Relaxed structures: WS2 on GeI2

In the stack, the two sheets are strained by up to about 3% to share a cell.

The stack (Ge4I8S14W7), relaxed in r2SCAN+rVV10:
33
Lattice="8.425 0 0 -4.2125 7.2963 0 0 0 24.2107" pbc="T T F"
I 0 2.432 6.998
I 4.213 2.432 6.998
I -2.107 6.08 6.998
I 2.106 6.081 6.998
Ge 0 0 8.747
Ge 4.213 0 8.747
Ge 2.106 3.647 8.747
Ge 6.318 3.648 8.747
I 2.106 1.219 10.496
I 6.316 1.215 10.5
I 0.001 4.864 10.501
I 4.214 4.861 10.498
S 2.115 0.515 14.093
S -0.891 1.561 14.089
S 4.522 2.601 14.084
S 1.515 3.644 14.085
S -1.498 4.686 14.087
S 3.92 5.732 14.092
S 0.912 6.772 14.085
W 0.31 0.17 15.65
W 5.726 1.212 15.647
W 2.717 2.254 15.647
W -0.291 3.297 15.647
W 5.123 4.339 15.648
W 2.115 5.382 15.648
W -0.893 6.424 15.648
S 2.116 0.518 17.208
S -0.893 1.56 17.207
S 4.522 2.602 17.207
S 1.514 3.644 17.206
S -1.495 4.686 17.207
S 3.92 5.729 17.208
S 0.912 6.771 17.207
